Relaxed surfaces of TaRuTe4 (Pmn21)

Miller indices refer to the conventional cell with roughly a = 3.8 Å, b = 12.4 Å, c = 13.6 Å. A slab's termination, or an adsorbate's site, needn't be the most stable one. Unless it was free, the lattice is the bulk crystal's, which may come from another functional.

A (001) slab (4 Ru, 4 Ta and 16 Te atoms), relaxed in r2SCAN with the first 12 atoms held:
24
Lattice="3.7227 0 0 0 12.5742 0 0 0 25.9257" pbc="T T F"
Te 1.861 4.169 6.201
Te 1.861 10.204 6.287
Te 0 0.908 6.763
Te 0 7.258 6.837
Ta 0 3.547 8.127
Ru 0 9.666 8.112
Ru 1.861 5.858 8.286
Ta 1.861 11.97 8.308
Te 1.861 8.278 9.524
Te 1.861 2.025 9.665
Te 0 5.344 10.113
Te 0 11.327 10.231
Te 0 8.385 13.197
Te 0 2.376 13.303
Te 1.861 11.659 13.781
Te 1.861 5.305 13.862
Ru 1.861 2.899 15.129
Ta 1.861 9.021 15.116
Ta 0 0.594 15.311
Ru 0 6.701 15.288
Te 0 4.3 16.571
Te 0 10.524 16.674
Te 1.861 7.228 17.112
Te 1.861 1.228 17.234

A (001) slab with H added as an adsorbate (1 H, 8 Ru, 8 Ta and 32 Te atoms), relaxed in r2SCAN with the first 24 atoms held:
49
Lattice="7.4454 0 0 0 12.5742 0 0 0 25.9257" pbc="T T F"
Te 1.861 4.169 6.201
Te 5.584 4.169 6.201
Te 1.861 10.204 6.287
Te 5.584 10.204 6.287
Te 0 0.908 6.763
Te 3.723 0.908 6.763
Te 0 7.258 6.837
Te 3.723 7.258 6.837
Ta 0 3.547 8.127
Ta 3.723 3.547 8.127
Ru 0 9.666 8.112
Ru 3.723 9.666 8.112
Ru 1.861 5.858 8.286
Ru 5.584 5.858 8.286
Ta 1.861 11.97 8.308
Ta 5.584 11.97 8.308
Te 1.861 8.278 9.524
Te 5.584 8.278 9.524
Te 1.861 2.025 9.665
Te 5.584 2.025 9.665
Te 0 5.344 10.113
Te 3.723 5.344 10.113
Te 0 11.327 10.231
Te 3.723 11.327 10.231
Te 3.727 8.493 13.211
Te 3.721 2.345 13.279
Te 0 8.472 13.259
Te 0.002 2.57 13.481
Te 1.823 11.74 13.843
Te 5.625 11.742 13.844
Te 1.909 5.467 13.938
Te 5.538 5.456 13.924
Ru 2.044 3.057 15.214
Ru 5.401 3.054 15.212
Ta 1.91 9.104 15.152
Ta 5.54 9.109 15.157
Ru 7.436 6.798 15.332
Ta 3.722 0.645 15.373
Ta 0.001 0.778 15.436
Ru 3.734 6.857 15.363
Te 7.442 4.386 16.542
Te 0.004 10.685 16.586
Te 3.726 4.533 16.711
Te 3.722 10.649 16.784
Te 1.832 7.387 17.184
Te 5.615 7.4 17.198
Te 1.901 1.361 17.316
Te 5.547 1.357 17.315
H 0.011 10.423 18.253

A (001) slab with H added as an adsorbate (1 H, 8 Ru, 8 Ta and 32 Te atoms), relaxed in r2SCAN with the first 24 atoms held:
49
Lattice="7.4454 0 0 0 12.5742 0 0 0 25.9257" pbc="T T F"
Te 1.861 1.239 6.206
Te 5.584 1.239 6.206
Te 1.861 7.22 6.319
Te 5.584 7.22 6.319
Te 0 10.529 6.752
Te 3.723 10.529 6.752
Te 0 4.295 6.883
Te 3.723 4.295 6.883
Ta 0 0.598 8.126
Ta 3.723 0.598 8.126
Ru 0 6.702 8.147
Ru 3.723 6.702 8.147
Ru 1.861 2.897 8.324
Ru 5.584 2.897 8.324
Ta 1.861 9.021 8.309
Ta 5.584 9.021 8.309
Te 1.861 5.311 9.579
Te 5.584 5.311 9.579
Te 1.861 11.654 9.639
Te 5.584 11.654 9.639
Te 0 2.36 10.154
Te 3.723 2.36 10.154
Te 0 8.395 10.231
Te 3.723 8.395 10.231
Te 3.718 5.26 13.343
Te 3.712 11.394 13.263
Te 7.441 11.37 13.315
Te 7.436 5.483 13.554
Te 1.816 2.063 13.889
Te 5.614 2.06 13.89
Te 1.901 8.363 13.996
Te 5.527 8.377 14.012
Ta 1.902 12.006 15.216
Ta 5.528 12.001 15.209
Ru 2.045 5.959 15.282
Ru 5.386 5.964 15.285
Ta 3.716 3.545 15.421
Ru 0.005 9.699 15.399
Ru 3.699 9.763 15.428
Ta 7.438 3.672 15.488
Te 7.437 1.009 16.634
Te 7.442 7.286 16.614
Te 3.717 0.977 16.833
Te 3.711 7.441 16.783
Te 1.821 10.313 17.269
Te 5.606 10.297 17.251
Te 1.892 4.247 17.369
Te 5.539 4.25 17.369
H 7.435 0.756 18.302

A (001) slab with H added as an adsorbate (1 H, 8 Ru, 8 Ta and 32 Te atoms), relaxed in r2SCAN with the first 24 atoms held:
49
Lattice="7.4454 0 0 0 12.5742 0 0 0 25.9257" pbc="T T F"
Te 1.861 1.239 6.206
Te 5.584 1.239 6.206
Te 1.861 7.22 6.319
Te 5.584 7.22 6.319
Te 0 10.529 6.752
Te 3.723 10.529 6.752
Te 0 4.295 6.883
Te 3.723 4.295 6.883
Ta 0 0.598 8.126
Ta 3.723 0.598 8.126
Ru 0 6.702 8.147
Ru 3.723 6.702 8.147
Ru 1.861 2.897 8.324
Ru 5.584 2.897 8.324
Ta 1.861 9.021 8.309
Ta 5.584 9.021 8.309
Te 1.861 5.311 9.579
Te 5.584 5.311 9.579
Te 1.861 11.654 9.639
Te 5.584 11.654 9.639
Te 0 2.36 10.154
Te 3.723 2.36 10.154
Te 0 8.395 10.231
Te 3.723 8.395 10.231
Te 7.411 5.202 13.25
Te 0.034 11.305 13.293
Te 3.696 11.287 13.295
Te 3.749 5.301 13.42
Te 1.876 1.972 13.783
Te 5.569 1.963 13.78
Te 1.839 8.148 13.891
Te 5.604 8.298 14.068
Ru 1.785 5.825 15.237
Ta 5.587 11.946 15.171
Ta 1.868 11.999 15.232
Ta 7.437 3.458 15.32
Ru 5.645 5.864 15.26
Ta 3.729 3.487 15.358
Ru 0.186 9.618 15.41
Ru 3.545 9.578 15.394
H 0.016 5.516 15.516
Te 3.674 7.153 16.652
Te 3.753 0.901 16.755
Te 7.421 0.908 16.751
Te 0.052 7.301 16.788
Te 5.571 10.133 17.118
Te 1.861 4.073 17.279
Te 5.584 4.11 17.285
Te 1.882 10.317 17.329

A (001) slab (8 Ru, 8 Ta and 32 Te atoms), relaxed in r2SCAN with the first 24 atoms held:
48
Lattice="7.4454 0 0 0 12.5742 0 0 0 25.9257" pbc="T T F"
Te 1.861 1.239 6.206
Te 5.584 1.239 6.206
Te 1.861 7.22 6.319
Te 5.584 7.22 6.319
Te 0 10.529 6.752
Te 3.723 10.529 6.752
Te 0 4.295 6.883
Te 3.723 4.295 6.883
Ta 0 0.598 8.126
Ta 3.723 0.598 8.126
Ru 0 6.702 8.147
Ru 3.723 6.702 8.147
Ru 1.861 2.897 8.324
Ru 5.584 2.897 8.324
Ta 1.861 9.021 8.309
Ta 5.584 9.021 8.309
Te 1.861 5.311 9.579
Te 5.584 5.311 9.579
Te 1.861 11.654 9.639
Te 5.584 11.654 9.639
Te 0 2.36 10.154
Te 3.723 2.36 10.154
Te 0 8.395 10.231
Te 3.723 8.395 10.231
Te 3.744 5.164 13.228
Te 0.019 11.271 13.259
Te 3.7 11.294 13.265
Te 7.425 5.324 13.411
Te 1.84 1.941 13.756
Te 5.606 1.934 13.755
Te 1.899 8.176 13.841
Te 5.541 8.281 13.987
Ru 2.015 5.809 15.145
Ru 5.432 5.842 15.174
Ta 5.586 11.906 15.163
Ta 1.855 11.95 15.2
Ta 3.727 3.424 15.27
Ta 7.442 3.473 15.319
Ru 0.116 9.549 15.327
Ru 3.6 9.588 15.36
Te 0.036 7.114 16.523
Te 3.74 0.857 16.727
Te 7.423 0.864 16.727
Te 3.686 7.238 16.692
Te 5.607 10.092 17.11
Te 1.886 4.078 17.211
Te 5.558 4.098 17.218
Te 1.833 10.228 17.255

A (001) slab with O2H added as an adsorbate (1 H, 2 O, 8 Ru, 8 Ta and 32 Te atoms), relaxed in r2SCAN with the first 24 atoms held:
51
Lattice="7.4454 0 0 0 12.5742 0 0 0 25.9257" pbc="T T F"
Te 1.861 4.169 6.201
Te 5.584 4.169 6.201
Te 1.861 10.204 6.287
Te 5.584 10.204 6.287
Te 0 0.908 6.763
Te 3.723 0.908 6.763
Te 0 7.258 6.837
Te 3.723 7.258 6.837
Ta 0 3.547 8.127
Ta 3.723 3.547 8.127
Ru 0 9.666 8.112
Ru 3.723 9.666 8.112
Ru 1.861 5.858 8.286
Ru 5.584 5.858 8.286
Ta 1.861 11.97 8.308
Ta 5.584 11.97 8.308
Te 1.861 8.278 9.524
Te 5.584 8.278 9.524
Te 1.861 2.025 9.665
Te 5.584 2.025 9.665
Te 0 5.344 10.113
Te 3.723 5.344 10.113
Te 0 11.327 10.231
Te 3.723 11.327 10.231
Te 3.732 8.53 13.197
Te 7.439 8.502 13.232
Te 3.722 2.395 13.288
Te 0.005 2.63 13.489
Te 1.916 5.519 13.949
Te 5.542 5.495 13.925
Te 1.815 11.802 13.852
Te 5.624 11.804 13.852
Ta 1.903 9.146 15.121
Ta 5.545 9.158 15.141
Ru 2.047 3.11 15.224
Ru 5.401 3.102 15.223
Ru 7.432 6.854 15.33
Ta 3.717 0.701 15.39
Ru 3.752 6.908 15.365
Ta 0.002 0.854 15.459
Te 7.444 10.747 16.471
Te 7.441 4.441 16.55
Te 3.732 4.587 16.723
Te 3.717 10.696 16.769
Te 1.836 7.442 17.17
Te 5.626 7.47 17.204
Te 1.899 1.417 17.335
Te 5.544 1.404 17.334
O 7.381 10.358 18.501
H 1.715 10.55 19.123
O 0.944 11.141 19.165

A (001) slab with O2H added as an adsorbate (1 H, 2 O, 8 Ru, 8 Ta and 32 Te atoms), relaxed in r2SCAN with the first 24 atoms held:
51
Lattice="7.4454 0 0 0 12.5742 0 0 0 25.9257" pbc="T T F"
Te 1.861 1.239 6.206
Te 5.584 1.239 6.206
Te 1.861 7.22 6.319
Te 5.584 7.22 6.319
Te 0 10.529 6.752
Te 3.723 10.529 6.752
Te 0 4.295 6.883
Te 3.723 4.295 6.883
Ta 0 0.598 8.126
Ta 3.723 0.598 8.126
Ru 0 6.702 8.147
Ru 3.723 6.702 8.147
Ru 1.861 2.897 8.324
Ru 5.584 2.897 8.324
Ta 1.861 9.021 8.309
Ta 5.584 9.021 8.309
Te 1.861 5.311 9.579
Te 5.584 5.311 9.579
Te 1.861 11.654 9.639
Te 5.584 11.654 9.639
Te 0 2.36 10.154
Te 3.723 2.36 10.154
Te 0 8.395 10.231
Te 3.723 8.395 10.231
Te 3.733 11.35 13.244
Te 7.438 11.316 13.28
Te 3.719 5.222 13.355
Te 0.005 5.457 13.558
Te 1.815 2.038 13.896
Te 5.623 2.042 13.896
Te 1.914 8.34 14.018
Te 5.541 8.31 13.989
Ta 1.903 11.955 15.174
Ta 5.545 11.971 15.196
Ru 2.048 5.93 15.293
Ru 5.398 5.921 15.29
Ta 3.717 3.514 15.44
Ru 3.753 9.728 15.423
Ru 7.427 9.671 15.391
Ta 0.002 3.665 15.51
Te 0 0.984 16.519
Te 7.438 7.259 16.622
Te 3.716 0.937 16.815
Te 3.733 7.409 16.791
Te 1.834 10.262 17.229
Te 5.625 10.297 17.268
Te 1.898 4.224 17.389
Te 5.545 4.208 17.388
O 7.38 0.585 18.548
H 1.71 0.769 19.177
O 0.941 1.362 19.217

A (001) slab (8 Ru, 8 Ta and 32 Te atoms), relaxed in r2SCAN with the first 24 atoms held:
48
Lattice="7.4454 0 0 0 12.5742 0 0 0 25.9257" pbc="T T F"
Te 1.861 4.169 6.201
Te 5.584 4.169 6.201
Te 1.861 10.204 6.287
Te 5.584 10.204 6.287
Te 0 0.908 6.763
Te 3.723 0.908 6.763
Te 0 7.258 6.837
Te 3.723 7.258 6.837
Ta 0 3.547 8.127
Ta 3.723 3.547 8.127
Ru 0 9.666 8.112
Ru 3.723 9.666 8.112
Ru 1.861 5.858 8.286
Ru 5.584 5.858 8.286
Ta 1.861 11.97 8.308
Ta 5.584 11.97 8.308
Te 1.861 8.278 9.524
Te 5.584 8.278 9.524
Te 1.861 2.025 9.665
Te 5.584 2.025 9.665
Te 0 5.344 10.113
Te 3.723 5.344 10.113
Te 0 11.327 10.231
Te 3.723 11.327 10.231
Te 3.717 2.272 13.231
Te 3.759 8.426 13.287
Te 7.439 8.401 13.279
Te 0.032 2.447 13.434
Te 5.555 5.31 13.844
Te 1.851 11.642 13.794
Te 5.622 11.648 13.795
Te 1.923 5.405 13.98
Ru 5.424 2.941 15.159
Ru 2.047 2.97 15.185
Ta 1.872 9.039 15.181
Ta 5.604 9.082 15.22
Ta 3.732 0.549 15.301
Ru 7.352 6.672 15.33
Ta 0.018 0.6 15.353
Ru 3.852 6.717 15.369
Te 7.426 4.242 16.521
Te 3.77 4.377 16.708
Te 0.036 10.563 16.762
Te 3.72 10.555 16.762
Te 1.85 7.217 17.122
Te 1.905 1.235 17.245
Te 5.57 1.216 17.239
Te 5.629 7.344 17.259
